Relaxed structures: Fm-3m HfB12(110) on R-3c TeO3(01-12)

2 cells of HfB12(110) on 3 of TeO3(01-12), with [1-10] along [01-1-1]; the film is strained by −0.5% and −0.5% in the plane and +0.2% along its normal. The learned potential PET-MAD placed the film on the substrate, for up to three pairs of terminations. DFT then relaxed up to 6 Å on each side of the interface, with the rest of the substrate held and the rest of the film rigid, and the same atoms of each slab alone.

The interface (96 B, 8 Hf, 108 O and 36 Te atoms), relaxed in r2SCAN+rVV10:
248
Lattice="0 5.1811 0 -14.6491 0 0 0 0 46.08" pbc="T T F"
O -12.841 4.127 6.755
O -7.958 4.127 6.755
O -3.075 4.127 6.755
O -11.181 2.418 7.927
O -6.298 2.418 7.927
O -1.415 2.418 7.927
O -10.513 5.045 8.029
O -5.63 5.045 8.029
O -0.747 5.045 8.029
Te -12.195 4.055 8.43
Te -7.312 4.055 8.43
Te -2.429 4.055 8.43
Te -9.78 1.45 8.779
Te -4.897 1.45 8.779
Te -0.014 1.45 8.779
O -13.001 0.573 9.064
O -8.118 0.573 9.064
O -3.235 0.573 9.064
O -13.738 3.06 9.159
O -8.855 3.06 9.159
O -3.972 3.06 9.159
O -11.514 3.898 10.296
O -6.631 3.898 10.296
O -1.748 3.898 10.296
O -10.563 1.294 10.463
O -5.68 1.294 10.463
O -0.796 1.294 10.463
O -13.081 2.102 11.638
O -8.198 2.102 11.638
O -3.315 2.102 11.638
O -13.793 4.711 11.622
O -8.91 4.711 11.622
O -4.027 4.711 11.622
Te -12.205 3.747 12.132
Te -7.322 3.747 12.132
Te -2.439 3.747 12.132
Te -14.645 1.151 12.211
Te -9.762 1.151 12.211
Te -4.879 1.151 12.211
O -11.33 0.186 12.687
O -6.447 0.186 12.687
O -1.564 0.186 12.687
O -10.644 2.777 12.687
O -5.761 2.777 12.687
O -0.878 2.777 12.687
O -13.963 1.013 13.962
O -9.08 1.013 13.962
O -4.197 1.013 13.962
O -12.894 3.604 13.962
O -8.011 3.604 13.962
O -3.128 3.604 13.962
O -11.33 1.84 15.237
O -6.447 1.84 15.237
O -1.564 1.84 15.237
O -10.644 4.431 15.237
O -5.761 4.431 15.237
O -0.878 4.431 15.237
Te -9.766 0.869 15.736
Te -4.883 0.869 15.736
Te 0 0.869 15.736
Te -12.208 3.459 15.736
Te -7.325 3.459 15.736
Te -2.442 3.459 15.736
O -13.772 2.487 16.235
O -8.889 2.487 16.235
O -4.005 2.487 16.235
O -13.085 5.078 16.235
O -8.202 5.078 16.235
O -3.319 5.078 16.235
O -10.453 0.724 17.51
O -5.57 0.724 17.51
O -0.687 0.724 17.51
O -11.521 3.314 17.51
O -6.638 3.314 17.51
O -1.755 3.314 17.51
O -13.085 1.551 18.785
O -8.202 1.551 18.785
O -3.319 1.551 18.785
O -13.772 4.141 18.785
O -8.889 4.141 18.785
O -4.005 4.141 18.785
Te -9.766 0.579 19.284
Te -4.883 0.579 19.284
Te 0 0.579 19.284
Te -12.208 3.17 19.284
Te -7.325 3.17 19.284
Te -2.442 3.17 19.284
O -10.644 2.198 19.783
O -5.761 2.198 19.783
O -0.878 2.198 19.783
O -11.33 4.788 19.783
O -6.447 4.788 19.783
O -1.564 4.788 19.783
O -13.963 0.434 21.058
O -9.08 0.434 21.058
O -4.197 0.434 21.058
O -12.894 3.025 21.058
O -8.011 3.025 21.058
O -3.128 3.025 21.058
O -11.33 1.261 22.333
O -6.447 1.261 22.333
O -1.564 1.261 22.333
O -10.644 3.852 22.333
O -5.761 3.852 22.333
O -0.878 3.852 22.333
Te -9.771 0.293 22.83
Te -4.87 0.291 22.827
Te -12.222 2.891 22.815
Te -2.428 2.876 22.812
Te -0.019 0.292 22.872
Te -7.32 2.883 22.859
O -13.766 1.916 23.363
O -8.865 1.891 23.396
O -3.976 1.892 23.378
O -13.103 4.492 23.382
O -8.22 4.486 23.379
O -3.332 4.465 23.35
O -5.494 0.178 24.604
O -0.783 0.209 24.596
O -11.48 2.749 24.556
O -1.845 2.821 24.643
O -10.398 0.175 24.659
O -6.677 2.823 24.746
O -13.249 0.803 25.817
O -2.977 0.282 25.916
O -7.807 0.555 25.879
Te -1.537 1.53 25.975
O -13.731 3.271 26.1
O -9.167 3.296 26.181
Te -12.084 2.328 26.299
Te -4.78 5.04 26.377
Te -9.607 5.093 26.39
Te -7.245 2.298 26.518
O -5.409 1.563 26.863
O -11.606 4.336 26.965
O -2.865 2.638 27.065
Te -13.46 4.857 27.321
O -6.357 4.107 28.11
O -13.392 1.583 28.335
O -1.137 4.244 28.531
Hf -2.863 3.376 28.795
O -3.93 5.165 28.839
O -10.367 1.512 29.118
O -9.485 4.403 29.174
B -6.582 3.537 29.319
O -12.171 3.845 29.365
B -14.086 1.946 29.495
B -7.563 2.059 29.518
B -0.481 3.55 29.591
B -10.233 0.338 29.75
B -4.235 0.892 29.823
B -8.412 3.66 29.83
B -5.721 1.974 29.965
B -1.25 2.028 30.018
B -13.348 3.527 30.033
B -7.088 0.882 30.515
Hf -10.853 2.909 30.619
B -0.036 0.964 30.739
B -7.168 4.421 30.789
B -14.529 4.5 30.934
B -5.717 3.438 31.125
B -1.342 3.462 31.233
B -13.322 2.08 31.307
B -10.773 0.319 31.394
B -3.665 0.625 31.451
B -8.187 1.92 31.496
B -8.578 3.613 31.509
B -6.181 1.816 31.661
B -1.101 1.832 31.703
B -13.222 3.73 31.693
B -4.523 4.363 31.994
B -2.657 4.404 31.988
B -12.096 1.223 32.172
B -9.482 1.119 32.307
B -7.135 3.178 32.264
B -14.585 3.03 32.36
B -9.685 4.542 32.352
B -12.011 4.638 32.357
B -5.017 0.885 32.533
B -2.266 0.935 32.477
B -3.625 1.873 33.031
B -10.851 2.046 33.132
B -3.592 3.56 33.177
B -10.869 3.706 33.278
Hf -14.516 0.349 33.397
Hf -7.29 0.325 33.478
B -2.317 4.615 33.899
B -12.144 1.184 34.019
B -14.552 2.926 34.044
B -7.191 2.971 33.999
B -4.83 4.602 33.955
B -9.631 1.192 34.074
B -2.357 1.157 34.131
B -12.112 4.604 34.127
B -9.638 4.615 34.106
B -4.817 1.142 34.171
B -8.461 2.03 34.906
B -1.137 2.03 34.906
B -8.46 3.793 34.905
B -1.135 3.793 34.905
B -10.889 0.318 34.965
B -3.564 0.318 34.965
B -13.301 2.034 34.968
B -5.976 2.034 34.968
B -13.301 3.782 34.968
B -5.976 3.782 34.968
Hf -10.846 2.914 35.643
Hf -3.521 2.914 35.643
B -14.558 1.157 35.826
B -7.233 1.157 35.826
B -14.554 4.662 35.827
B -7.23 4.662 35.827
B -10.921 0.317 36.623
B -3.597 0.317 36.623
B -8.524 2.03 36.671
B -1.199 2.03 36.671
B -8.519 3.786 36.672
B -1.194 3.786 36.672
B -13.329 2.023 36.811
B -6.005 2.023 36.811
B -13.328 3.791 36.814
B -6.004 3.791 36.814
B -9.755 1.23 37.518
B -2.43 1.23 37.518
B -9.752 4.585 37.52
B -2.428 4.585 37.52
B -12.082 1.198 37.619
B -4.757 1.198 37.619
B -12.085 4.62 37.621
B -4.76 4.62 37.621
B -14.628 2.905 37.7
B -7.303 2.905 37.7
Hf -7.352 0.322 38.096
Hf -0.028 0.322 38.096
B -10.951 1.862 38.878
B -3.626 1.862 38.878
B -10.953 3.954 38.882
B -3.628 3.954 38.882
B -12.093 0.32 39.124
B -4.769 0.32 39.124
B -8.35 2.907 39.147
B -1.026 2.907 39.147
B -9.314 1.328 39.285
B -1.989 1.328 39.285
B -9.316 4.497 39.291
B -1.991 4.497 39.291
B -10.63 0.32 39.87
B -3.305 0.32 39.87

The strained slab of Fm-3m HfB12(110) alone (96 B and 8 Hf atoms), relaxed in r2SCAN+rVV10:
104
Lattice="0 5.1811 0 -14.6491 0 0 0 0 24" pbc="T T F"
B -12.116 4.728 6.779
B -2.811 4.729 6.784
B -10.667 0.049 7.016
B -4.263 0.05 7.025
B -9.162 4.475 6.98
B -5.77 4.476 6.983
B -8.456 3.016 7.181
B -6.471 3.013 7.178
B -13.46 3.975 7.376
B -1.463 3.977 7.375
B -7.458 4.902 7.388
B -7.461 1.645 7.528
B -0.139 5.105 7.763
B -0.139 1.683 8.011
Hf -10.906 3.116 8.202
Hf -4.025 3.114 8.203
B -13.418 2.593 8.552
B -1.505 2.592 8.556
B -11.101 0.483 8.711
B -3.831 0.48 8.716
B -8.566 2.264 8.825
B -6.354 2.261 8.823
B -8.537 4.064 8.836
B -6.383 4.064 8.834
B -13.837 4.256 9.035
B -1.089 4.254 9.035
B -12.284 1.599 9.489
B -2.651 1.599 9.481
B -9.823 1.445 9.622
B -5.108 1.447 9.637
B -0.131 2.934 9.651
B -9.787 4.883 9.683
B -5.148 4.883 9.7
B -7.454 3.163 9.835
B -12.529 5.066 9.802
B -2.403 5.067 9.791
B -11.092 2.367 10.524
B -3.835 2.37 10.526
B -11.117 4.051 10.473
B -3.813 4.054 10.476
Hf -7.465 0.636 10.78
Hf -0.139 0.518 10.9
B -12.386 1.414 11.348
B -2.54 1.416 11.32
B -9.896 1.457 11.442
B -0.125 3.062 11.388
B -5.031 1.459 11.469
B -7.448 3.144 11.463
B -12.348 4.843 11.511
B -2.582 4.849 11.491
B -9.871 4.864 11.45
B -5.06 4.863 11.475
B -11.126 0.541 12.342
B -3.801 0.541 12.342
B -13.538 2.257 12.345
B -8.698 2.253 12.283
B -6.213 2.257 12.345
B -1.374 2.253 12.283
B -13.538 4.005 12.345
B -8.697 4.016 12.282
B -6.213 4.005 12.345
B -1.372 4.016 12.282
Hf -11.083 3.138 13.02
Hf -3.758 3.138 13.02
B -7.47 1.38 13.202
B -0.145 1.38 13.202
B -7.467 4.885 13.204
B -0.142 4.885 13.204
B -11.158 0.54 13.999
B -3.833 0.54 13.999
B -8.76 2.253 14.048
B -1.436 2.253 14.048
B -8.756 4.01 14.049
B -1.431 4.01 14.049
B -13.566 2.246 14.188
B -6.241 2.246 14.188
B -13.565 4.014 14.191
B -6.24 4.014 14.191
B -9.992 1.454 14.895
B -2.667 1.454 14.895
B -9.989 4.808 14.897
B -2.665 4.808 14.897
B -12.318 1.422 14.996
B -4.994 1.422 14.996
B -12.322 4.843 14.998
B -4.997 4.843 14.998
B -7.54 3.128 15.077
B -0.216 3.128 15.077
Hf -7.589 0.545 15.473
Hf -0.265 0.545 15.473
B -11.188 2.086 16.255
B -3.863 2.086 16.255
B -11.189 4.178 16.259
B -3.865 4.178 16.259
B -12.33 0.543 16.501
B -5.006 0.543 16.501
B -8.587 3.131 16.524
B -1.262 3.131 16.524
B -9.551 1.552 16.662
B -2.226 1.552 16.662
B -9.552 4.72 16.668
B -2.228 4.72 16.668
B -10.866 0.543 17.246
B -3.542 0.543 17.246

The interface (96 B, 8 Hf, 108 O and 36 Te atoms), relaxed in r2SCAN+rVV10:
248
Lattice="0 5.1811 0 -14.6491 0 0 0 0 44.8" pbc="T T F"
O -12.841 4.127 6.676
O -7.958 4.127 6.676
O -3.075 4.127 6.676
O -11.181 2.418 7.848
O -6.298 2.418 7.848
O -1.415 2.418 7.848
O -10.513 5.045 7.95
O -5.63 5.045 7.95
O -0.747 5.045 7.95
Te -12.195 4.055 8.351
Te -7.312 4.055 8.351
Te -2.429 4.055 8.351
Te -9.78 1.45 8.7
Te -4.897 1.45 8.7
Te -0.014 1.45 8.7
O -13.001 0.573 8.985
O -8.118 0.573 8.985
O -3.235 0.573 8.985
O -13.738 3.06 9.08
O -8.855 3.06 9.08
O -3.972 3.06 9.08
O -11.514 3.898 10.217
O -6.631 3.898 10.217
O -1.748 3.898 10.217
O -10.563 1.294 10.384
O -5.68 1.294 10.384
O -0.796 1.294 10.384
O -13.793 4.711 11.543
O -8.91 4.711 11.543
O -4.027 4.711 11.543
O -13.081 2.102 11.559
O -8.198 2.102 11.559
O -3.315 2.102 11.559
Te -14.645 1.151 12.132
Te -9.762 1.151 12.132
Te -4.879 1.151 12.132
Te -12.205 3.747 12.053
Te -7.322 3.747 12.053
Te -2.439 3.747 12.053
O -11.33 0.186 12.608
O -6.447 0.186 12.608
O -1.564 0.186 12.608
O -10.644 2.777 12.608
O -5.761 2.777 12.608
O -0.878 2.777 12.608
O -13.963 1.013 13.883
O -9.08 1.013 13.883
O -4.197 1.013 13.883
O -12.894 3.604 13.883
O -8.011 3.604 13.883
O -3.128 3.604 13.883
O -11.33 1.84 15.158
O -6.447 1.84 15.158
O -1.564 1.84 15.158
O -10.644 4.431 15.158
O -5.761 4.431 15.158
O -0.878 4.431 15.158
Te -9.766 0.869 15.657
Te -4.883 0.869 15.657
Te 0 0.869 15.657
Te -12.208 3.459 15.657
Te -7.325 3.459 15.657
Te -2.442 3.459 15.657
O -13.772 2.487 16.156
O -8.889 2.487 16.156
O -4.005 2.487 16.156
O -13.085 5.078 16.156
O -8.202 5.078 16.156
O -3.319 5.078 16.156
O -10.453 0.724 17.431
O -5.57 0.724 17.431
O -0.687 0.724 17.431
O -11.521 3.314 17.431
O -6.638 3.314 17.431
O -1.755 3.314 17.431
O -13.085 1.551 18.706
O -8.202 1.551 18.706
O -3.319 1.551 18.706
O -13.772 4.141 18.706
O -8.889 4.141 18.706
O -4.005 4.141 18.706
Te -9.766 0.579 19.205
Te -4.883 0.579 19.205
Te 0 0.579 19.205
Te -12.208 3.17 19.205
Te -7.325 3.17 19.205
Te -2.442 3.17 19.205
O -10.644 2.198 19.704
O -5.761 2.198 19.704
O -0.878 2.198 19.704
O -11.33 4.788 19.704
O -6.447 4.788 19.704
O -1.564 4.788 19.704
O -13.963 0.434 20.979
O -9.08 0.434 20.979
O -4.197 0.434 20.979
O -12.894 3.025 20.979
O -8.011 3.025 20.979
O -3.128 3.025 20.979
O -11.33 1.261 22.254
O -6.447 1.261 22.254
O -1.564 1.261 22.254
O -10.644 3.852 22.254
O -5.761 3.852 22.254
O -0.878 3.852 22.254
Te -12.206 2.885 22.729
Te -2.448 2.884 22.726
Te -14.645 0.292 22.776
Te -9.761 0.294 22.766
Te -4.885 0.286 22.758
Te -7.322 2.884 22.756
O -8.907 1.941 23.241
O -4.03 1.936 23.231
O -3.299 4.513 23.237
O -13.757 1.912 23.28
O -13.072 4.499 23.276
O -8.186 4.509 23.266
O -11.471 2.767 24.542
O -1.701 2.813 24.541
O -5.572 0.096 24.587
O -6.554 2.77 24.58
O -10.45 0.187 24.682
O -0.639 0.218 24.709
O -8.046 0.825 25.445
O -3.207 0.83 25.421
O -12.843 0.706 25.637
O -13.954 3.269 25.563
O -8.97 3.344 25.614
O -4.08 3.397 25.568
Te -12.307 2.445 26.19
Te -2.561 2.433 26.169
Te -7.316 2.373 26.27
Te -14.357 4.951 26.346
Te -9.438 5.02 26.282
Te -4.657 5.067 26.273
O -5.522 1.384 26.91
O -0.205 1.448 27.338
O -10.364 1.463 27.251
O -5.717 3.955 27.493
O -0.973 4.149 27.628
O -8.055 4.934 27.634
O -3.259 4.919 27.589
O -10.466 4.15 27.68
O -13 4.515 27.716
B -10.685 1.495 28.618
B -0.384 1.426 28.707
B -5.66 3.765 28.897
B -13.01 3.913 28.983
B -10.264 4.632 28.996
B -1.028 4.669 28.952
B -8.292 4.926 29.032
B -3.107 4.989 28.987
B -8.021 1.505 29.337
B -3.258 1.591 29.311
B -12.008 2.371 29.451
B -13.921 2.394 29.555
B -6.679 2.401 29.626
B -4.632 2.418 29.623
B -9.464 0.841 29.718
B -1.855 0.865 29.656
B -7.043 4.148 29.91
B -4.283 4.159 29.892
B -14.409 4.032 29.997
B -11.554 4.006 29.983
B -12.967 5.031 30.457
B -5.657 5.032 30.524
B -12.947 1.528 30.616
B -5.65 1.528 30.688
Hf -9.222 3.405 30.884
Hf -2.082 3.401 30.864
B -14.272 2.576 31.329
B -11.639 2.588 31.285
B -1.941 0.72 31.424
B -6.93 2.503 31.446
B -9.366 0.705 31.455
B -4.383 2.488 31.46
B -6.87 4.244 31.598
B -4.43 4.233 31.581
B -11.916 4.282 31.648
B -14.02 4.29 31.654
B -10.512 1.714 32.286
B -8.128 1.658 32.331
B -3.179 1.652 32.33
B -0.783 1.71 32.282
B -12.963 3.139 32.397
B -5.654 3.344 32.425
B -10.673 5.142 32.427
B -8.061 5.094 32.391
B -3.236 5.086 32.376
B -0.633 5.139 32.417
B -9.335 4.217 33.232
B -1.966 4.212 33.227
Hf -5.642 0.728 33.338
B -9.321 2.547 33.261
B -1.98 2.542 33.252
Hf -12.977 0.753 33.494
B -12.976 3.385 34.103
B -5.651 3.385 34.103
B -10.533 1.622 34.159
B -8.094 1.624 34.16
B -3.208 1.622 34.159
B -0.769 1.624 34.16
B -10.549 5.048 34.164
B -8.077 5.049 34.163
B -3.224 5.048 34.164
B -0.752 5.049 34.163
B -11.705 2.499 34.95
B -4.381 2.499 34.95
B -14.246 2.499 34.956
B -6.921 2.499 34.956
B -14.241 4.235 35.041
B -11.708 4.233 35.041
B -6.916 4.235 35.041
B -4.383 4.233 35.041
B -9.312 0.696 35.108
B -1.988 0.696 35.108
Hf -9.321 3.286 35.629
Hf -1.997 3.286 35.629
B -12.973 0.013 35.778
B -5.648 0.013 35.778
B -12.973 1.694 35.812
B -5.648 1.694 35.812
B -14.289 2.593 36.702
B -11.655 2.592 36.695
B -6.964 2.593 36.702
B -4.331 2.592 36.695
B -9.306 0.526 36.831
B -1.981 0.526 36.831
B -14.015 4.353 36.877
B -11.924 4.352 36.874
B -6.691 4.353 36.877
B -4.599 4.352 36.874
B -12.971 3.216 37.647
B -5.646 3.216 37.647
B -10.533 1.719 37.658
B -8.075 1.717 37.679
B -3.208 1.719 37.658
B -0.751 1.717 37.679
B -10.729 0.071 37.765
B -7.883 0.07 37.772
B -3.405 0.071 37.765
B -0.559 0.07 37.772
Hf -12.969 0.964 38.035
Hf -5.644 0.964 38.035
B -9.307 4.374 38.06
B -1.982 4.374 38.06
B -9.305 2.75 38.154
B -1.98 2.75 38.154

The strained slab of Fm-3m HfB12(110) alone (96 B and 8 Hf atoms), relaxed in r2SCAN+rVV10:
104
Lattice="0 5.1811 0 -14.6491 0 0 0 0 22.4" pbc="T T F"
B -10.164 5.039 6.511
B -8.476 5.038 6.51
B -2.84 5.038 6.513
B -1.151 5.038 6.511
B -10.729 1.399 6.614
B -7.911 1.399 6.611
B -3.406 1.398 6.616
B -0.584 1.397 6.615
B -12.982 3.732 6.687
B -5.658 3.731 6.686
B -14.043 2.417 7.077
B -11.92 2.418 7.078
B -6.72 2.417 7.076
B -4.597 2.417 7.079
B -14.47 4.198 7.243
B -11.495 4.199 7.244
B -7.145 4.198 7.243
B -4.171 4.197 7.244
B -9.319 1.094 7.485
B -1.995 1.093 7.485
B -12.982 4.968 7.941
B -5.658 4.967 7.941
B -12.982 1.463 8.03
B -5.658 1.462 8.03
Hf -9.321 3.339 8.265
Hf -1.996 3.338 8.265
B -14.325 4.164 8.997
B -11.64 4.167 8.999
B -7.001 4.165 8.997
B -4.316 4.166 8.999
B -13.982 2.376 9.127
B -11.981 2.378 9.126
B -6.657 2.377 9.126
B -4.656 2.377 9.126
B -9.319 1.024 9.166
B -1.995 1.024 9.166
B -12.982 3.589 9.92
B -5.658 3.589 9.92
B -10.488 5.041 9.899
B -8.152 5.04 9.898
B -3.163 5.04 9.899
B -0.828 5.039 9.898
B -10.727 1.599 9.99
B -7.911 1.598 9.992
B -3.402 1.599 9.99
B -0.587 1.597 9.992
B -9.319 2.448 10.678
B -1.995 2.448 10.678
B -9.32 4.138 10.806
B -1.995 4.138 10.806
Hf -12.979 0.803 11.063
Hf -5.654 0.804 11.063
B -10.539 1.657 11.734
B -8.101 1.659 11.736
B -3.215 1.657 11.734
B -0.776 1.659 11.736
B -12.982 3.42 11.679
B -5.658 3.42 11.679
B -10.555 5.083 11.74
B -8.083 5.084 11.738
B -3.231 5.083 11.74
B -0.759 5.084 11.738
B -14.253 2.534 12.531
B -11.712 2.534 12.525
B -6.928 2.534 12.531
B -4.387 2.534 12.525
B -14.247 4.27 12.617
B -11.715 4.268 12.617
B -6.923 4.27 12.617
B -4.39 4.268 12.617
B -9.319 0.731 12.683
B -1.994 0.731 12.683
Hf -9.328 3.321 13.205
Hf -2.003 3.321 13.205
B -12.98 0.048 13.353
B -5.655 0.048 13.353
B -12.979 1.729 13.387
B -5.655 1.729 13.387
B -14.296 2.628 14.278
B -11.662 2.627 14.271
B -6.971 2.628 14.278
B -4.337 2.627 14.271
B -9.313 0.561 14.406
B -1.988 0.561 14.406
B -11.93 4.387 14.45
B -4.606 4.387 14.45
B -14.022 4.388 14.453
B -6.697 4.388 14.453
B -10.539 1.754 15.233
B -3.215 1.754 15.233
B -12.977 3.251 15.222
B -5.653 3.251 15.222
B -10.736 0.106 15.341
B -7.89 0.105 15.347
B -3.412 0.106 15.341
B -0.565 0.105 15.347
B -8.082 1.752 15.255
B -0.757 1.752 15.255
Hf -12.975 0.999 15.611
Hf -5.651 0.999 15.611
B -9.313 4.409 15.635
B -1.989 4.409 15.635
B -9.311 2.785 15.73
B -1.987 2.785 15.73

The strained slab of Fm-3m HfB12(110) alone (96 B and 8 Hf atoms), relaxed in r2SCAN+rVV10:
104
Lattice="0 5.1811 0 -14.6491 0 0 0 0 22.4" pbc="T T F"
Hf -11.16 1.815 6.64
Hf -3.836 1.816 6.64
B -7.496 3.61 6.562
B -0.17 3.61 6.562
B -7.501 0.018 6.695
B -0.177 0.018 6.695
B -13.412 0.896 7
B -8.91 0.898 6.999
B -6.088 0.896 6.999
B -1.585 0.898 6.999
B -13.657 2.531 7.127
B -8.664 2.532 7.131
B -6.332 2.531 7.127
B -1.339 2.533 7.131
B -11.161 4.042 7.059
B -3.837 4.043 7.059
B -7.499 1.336 7.928
B -0.175 1.336 7.928
B -12.204 5.167 7.886
B -10.119 5.167 7.886
B -4.88 5.167 7.887
B -2.794 5.168 7.887
B -12.479 3.423 8.027
B -9.843 3.424 8.028
B -5.155 3.423 8.027
B -2.519 3.424 8.028
B -11.162 0.878 8.944
B -3.837 0.879 8.944
B -11.161 2.551 8.871
B -3.837 2.551 8.871
Hf -7.499 4.16 9.076
Hf -0.176 4.16 9.076
B -7.499 1.518 9.68
B -0.175 1.518 9.68
B -12.408 5.111 9.744
B -9.915 5.111 9.743
B -5.083 5.111 9.744
B -2.591 5.111 9.744
B -12.396 3.363 9.8
B -9.927 3.363 9.801
B -5.072 3.363 9.8
B -2.602 3.363 9.801
B -13.57 0.703 10.636
B -8.754 0.703 10.637
B -6.245 0.703 10.636
B -1.429 0.703 10.637
B -13.58 2.466 10.56
B -8.742 2.466 10.561
B -6.256 2.466 10.56
B -1.418 2.466 10.561
B -11.162 4.281 10.691
B -3.837 4.281 10.691
Hf -11.163 1.548 11.505
Hf -3.839 1.548 11.505
B -7.498 3.306 11.508
B -0.173 3.306 11.508
B -7.499 4.968 11.508
B -0.175 4.968 11.508
B -13.413 2.411 12.324
B -8.909 2.412 12.324
B -6.089 2.411 12.324
B -1.585 2.412 12.324
B -13.62 0.668 12.432
B -8.704 0.669 12.433
B -6.296 0.668 12.432
B -1.38 0.669 12.433
B -11.162 4.345 12.388
B -3.837 4.345 12.388
B -7.499 1.805 13.074
B -0.175 1.805 13.074
B -12.178 3.229 13.223
B -10.143 3.229 13.223
B -4.853 3.229 13.223
B -2.819 3.229 13.223
B -12.456 5.039 13.392
B -9.867 5.039 13.393
B -5.132 5.039 13.392
B -2.542 5.039 13.393
Hf -7.505 4.48 14.383
Hf -0.181 4.48 14.383
B -11.161 0.799 14.458
B -3.837 0.799 14.458
B -11.16 2.534 14.497
B -3.836 2.534 14.497
B -7.503 1.76 14.682
B -0.179 1.76 14.682
B -12.589 3.477 15.037
B -9.741 3.476 15.042
B -5.264 3.477 15.037
B -2.416 3.476 15.042
B -12.575 0.027 15.23
B -9.75 0.027 15.228
B -5.251 0.027 15.23
B -2.426 0.027 15.228
B -11.162 4.381 15.57
B -3.837 4.381 15.57
B -13.822 1.003 15.787
B -8.505 1.004 15.792
B -6.498 1.003 15.787
B -1.18 1.004 15.792
B -13.926 2.686 15.768
B -8.4 2.684 15.772
B -6.601 2.686 15.768
B -1.076 2.684 15.772
